Relaxed surfaces of ZnHgGe2P4 (I-42m)

Miller indices refer to the conventional cell with roughly a = 5.6 Å, c = 10.9 Å. A slab's termination, or an adsorbate's site, needn't be the most stable one. Unless it was free, the lattice is the bulk crystal's, which may come from another functional.

A (001) slab (12 Ge, 6 Hg, 24 P and 6 Zn atoms), relaxed in r2SCAN with the first 20 atoms held:
48
Lattice="7.7243 0 0 0 7.7243 0 0 0 31.112" pbc="T T F"
Hg 0 0 12.727
Zn 3.862 0 12.727
Zn 0 3.862 12.727
Hg 3.862 3.862 12.727
P 2.03 0 14.19
P 5.695 0 14.19
P 1.832 3.862 14.19
P 5.892 3.862 14.19
Ge 1.931 1.931 15.556
Ge 5.793 1.931 15.556
Ge 1.931 5.793 15.556
Ge 5.793 5.793 15.556
P 0 1.832 16.922
P 3.862 2.03 16.922
P 3.862 5.695 16.922
P 0 5.892 16.922
Zn 0 0 18.385
Hg 3.862 0 18.385
Hg 0 3.862 18.385
Zn 3.862 3.862 18.385
Hg 3.862 0 5.235
Zn 0 0 8.209
P 2.194 0 8.458
P 5.531 0 8.458
P 2.735 3.862 8.52
P 4.989 3.862 8.52
Ge 2.058 1.93 9.891
Ge 5.666 1.93 9.891
Ge 2.058 5.794 9.891
Ge 5.666 5.794 9.891
P 0 2.058 11.17
P 0 5.666 11.17
P 3.862 1.817 11.365
P 3.862 5.908 11.365
P 1.839 0 19.808
P 5.885 0 19.808
P 2.022 3.862 19.878
P 5.702 3.862 19.878
Ge 1.931 1.875 21.227
Ge 5.793 1.875 21.227
Ge 1.931 5.85 21.227
Ge 5.793 5.85 21.227
P 3.862 1.527 22.654
P 0 1.679 22.661
P 0 6.045 22.661
P 3.862 6.197 22.654
Zn 0 3.862 22.929
Hg 3.862 3.862 23.131

A (001) slab (6 Ge, 3 Hg, 12 P and 3 Zn atoms), relaxed in r2SCAN with the first 8 atoms held:
24
Lattice="5.4619 0 0 0 5.4619 0 0 0 29.6496" pbc="T T F"
Hg 0 0 12.727
Zn 2.731 2.731 12.727
P 1.435 1.435 14.19
P 4.027 4.027 14.19
Ge 2.731 0 15.556
Ge 0 2.731 15.556
P 4.166 1.296 16.922
P 1.296 4.166 16.922
Hg 2.731 2.731 5.285
Zn 0 0 8.07
P 1.533 1.533 8.454
P 3.929 3.929 8.454
Ge 2.731 0 9.886
Ge 0 2.731 9.886
P 4.04 1.422 11.267
P 1.422 4.04 11.267
Zn 0 0 18.325
Hg 2.731 2.731 18.46
P 1.234 1.234 19.834
P 4.228 4.228 19.834
Ge 2.731 0 21.211
Ge 0 2.731 21.211
P 3.534 1.928 22.568
P 1.928 3.534 22.568
